Relaxed surfaces of C3Ti4Ir2 (P-3m1)

Miller indices refer to the conventional cell with roughly a = 3.0 Å, c = 13.4 Å. A slab's termination, or an adsorbate's site, needn't be the most stable one. Unless it was free, the lattice is the bulk crystal's, which may come from another functional.

A (0001) slab (3 C, 2 Ir and 4 Ti atoms), relaxed in r2SCAN:
9
Lattice="2.978 0 0 -1.489 2.579 0 0 0 26.2305" pbc="T T F"
Ir 1.489 0.86 7.426
Ti 0 0 9.383
C 0 1.719 10.555
Ti 1.489 0.86 11.877
C 0 0 13.115
Ti 0 1.719 14.353
C 1.489 0.86 15.675
Ti 0 0 16.847
Ir 0 1.719 18.804

A (0001) slab with F added as an adsorbate (21 C, 1 F, 14 Ir and 28 Ti atoms), relaxed in r2SCAN with the first 35 atoms held:
64
Lattice="-1.489 7.737 0 -7.4449 2.579 0 0 0 26.2305" pbc="T T F"
Ir -1.489 0.86 6.176
Ir -5.956 3.439 6.176
Ir -2.978 3.439 6.176
Ir -7.445 6.018 6.176
Ir -4.467 6.018 6.176
Ir -1.489 6.018 6.176
Ir -5.956 8.597 6.176
Ti 0 0 8.133
Ti -4.467 2.579 8.133
Ti -1.489 2.579 8.133
Ti -5.956 5.158 8.133
Ti -2.978 5.158 8.133
Ti -7.445 7.737 8.133
Ti -4.467 7.737 8.133
C -2.978 1.719 9.305
C -7.445 4.298 9.305
C -4.467 4.298 9.305
C -1.489 4.298 9.305
C -5.956 6.877 9.305
C -2.978 6.877 9.305
C -7.445 9.456 9.305
Ti -1.489 0.86 10.627
Ti -5.956 3.439 10.627
Ti -2.978 3.439 10.627
Ti -7.445 6.018 10.627
Ti -4.467 6.018 10.627
Ti -1.489 6.018 10.627
Ti -5.956 8.597 10.627
C 0 0 11.865
C -4.467 2.579 11.865
C -1.489 2.579 11.865
C -5.956 5.158 11.865
C -2.978 5.158 11.865
C -7.445 7.737 11.865
C -4.467 7.737 11.865
Ti -2.975 1.718 13.114
Ti -7.445 4.298 13.112
Ti -4.469 4.298 13.111
Ti -1.487 4.296 13.111
Ti -5.958 6.875 13.114
Ti -2.977 6.88 13.111
Ti -7.446 9.46 13.114
C -1.491 0.858 14.424
C -5.954 3.438 14.424
C -2.979 3.436 14.419
C -7.445 6.019 14.424
C -4.469 6.02 14.419
C -1.486 6.018 14.419
C -5.956 8.597 14.423
Ti -7.444 2.603 15.635
Ti -4.461 2.58 15.607
Ti -1.47 2.567 15.634
Ti -5.977 5.147 15.636
Ti -2.978 5.158 15.588
Ti -7.449 7.741 15.606
Ti -4.468 7.731 15.607
Ir -3.025 1.724 17.563
Ir -7.45 4.297 17.579
Ir -4.422 4.318 17.56
Ir -1.527 4.326 17.56
Ir -2.981 6.831 17.56
Ir -5.929 6.917 17.563
Ir -7.425 9.411 17.562
F -7.468 4.299 19.574

A (0001) slab with F added as an adsorbate (21 C, 1 F, 14 Ir and 28 Ti atoms), relaxed in r2SCAN with the first 35 atoms held:
64
Lattice="-1.489 7.737 0 -7.4449 2.579 0 0 0 26.2305" pbc="T T F"
Ir -1.489 0.86 6.176
Ir -5.956 3.439 6.176
Ir -2.978 3.439 6.176
Ir -7.445 6.018 6.176
Ir -4.467 6.018 6.176
Ir -1.489 6.018 6.176
Ir -5.956 8.597 6.176
Ti 0 0 8.133
Ti -4.467 2.579 8.133
Ti -1.489 2.579 8.133
Ti -5.956 5.158 8.133
Ti -2.978 5.158 8.133
Ti -7.445 7.737 8.133
Ti -4.467 7.737 8.133
C -2.978 1.719 9.305
C -7.445 4.298 9.305
C -4.467 4.298 9.305
C -1.489 4.298 9.305
C -5.956 6.877 9.305
C -2.978 6.877 9.305
C -7.445 9.456 9.305
Ti -1.489 0.86 10.627
Ti -5.956 3.439 10.627
Ti -2.978 3.439 10.627
Ti -7.445 6.018 10.627
Ti -4.467 6.018 10.627
Ti -1.489 6.018 10.627
Ti -5.956 8.597 10.627
C 0 0 11.865
C -4.467 2.579 11.865
C -1.489 2.579 11.865
C -5.956 5.158 11.865
C -2.978 5.158 11.865
C -7.445 7.737 11.865
C -4.467 7.737 11.865
Ti -2.974 1.715 13.113
Ti -7.451 4.297 13.113
Ti -4.467 4.298 13.093
Ti -1.487 4.297 13.099
Ti -5.955 6.88 13.099
Ti -2.977 6.883 13.113
Ti -7.447 9.456 13.099
C -5.971 3.439 14.415
C -2.971 3.425 14.415
C -7.453 6.017 14.419
C -4.459 6.03 14.415
C -1.486 6.025 14.419
C -5.951 8.59 14.419
C -1.489 0.86 14.488
Ti -4.471 2.576 15.559
Ti -1.489 2.608 15.633
Ti -5.957 5.163 15.559
Ti -2.973 5.156 15.559
Ti -7.445 7.737 15.59
Ti -4.492 7.722 15.633
Ti -8.908 10.301 15.633
Ir -1.412 4.22 17.549
Ir -4.467 4.298 17.545
Ir -5.927 6.983 17.549
Ir -7.551 9.428 17.549
Ir -3.301 1.925 17.623
Ir -7.106 4.475 17.623
Ir -2.994 6.495 17.623
F -1.489 0.86 18.416

A (0001) slab with F added as an adsorbate (21 C, 1 F, 14 Ir and 28 Ti atoms), relaxed in r2SCAN with the first 35 atoms held:
64
Lattice="-1.489 7.737 0 -7.4449 2.579 0 0 0 26.2305" pbc="T T F"
Ir -1.489 0.86 6.176
Ir -5.956 3.439 6.176
Ir -2.978 3.439 6.176
Ir -7.445 6.018 6.176
Ir -4.467 6.018 6.176
Ir -1.489 6.018 6.176
Ir -5.956 8.597 6.176
Ti 0 0 8.133
Ti -4.467 2.579 8.133
Ti -1.489 2.579 8.133
Ti -5.956 5.158 8.133
Ti -2.978 5.158 8.133
Ti -7.445 7.737 8.133
Ti -4.467 7.737 8.133
C -2.978 1.719 9.305
C -7.445 4.298 9.305
C -4.467 4.298 9.305
C -1.489 4.298 9.305
C -5.956 6.877 9.305
C -2.978 6.877 9.305
C -7.445 9.456 9.305
Ti -1.489 0.86 10.627
Ti -5.956 3.439 10.627
Ti -2.978 3.439 10.627
Ti -7.445 6.018 10.627
Ti -4.467 6.018 10.627
Ti -1.489 6.018 10.627
Ti -5.956 8.597 10.627
C 0 0 11.865
C -4.467 2.579 11.865
C -1.489 2.579 11.865
C -5.956 5.158 11.865
C -2.978 5.158 11.865
C -7.445 7.737 11.865
C -4.467 7.737 11.865
Ti -2.977 1.72 13.1
Ti -7.444 4.297 13.109
Ti -4.467 4.297 13.1
Ti -1.49 4.299 13.1
Ti -5.956 6.877 13.099
Ti -2.977 6.879 13.109
Ti -7.447 9.457 13.109
C -1.466 0.849 14.449
C -5.977 3.424 14.449
C -2.978 3.439 14.415
C -7.444 6.023 14.409
C -4.472 6.016 14.409
C -1.491 6.043 14.449
C -5.952 8.594 14.409
Ti 0 0 15.648
Ti -4.457 2.573 15.598
Ti -1.489 2.591 15.597
Ti -5.958 5.154 15.581
Ti -2.988 5.152 15.598
Ti -7.448 7.741 15.581
Ti -4.463 7.738 15.581
Ir -2.899 1.712 17.532
Ir -4.514 4.237 17.532
Ir -1.52 4.37 17.532
Ir -5.956 6.878 17.547
Ir -7.444 4.669 17.619
Ir -3.3 6.694 17.619
Ir -7.128 9.271 17.619
F -0.001 0.001 18.482
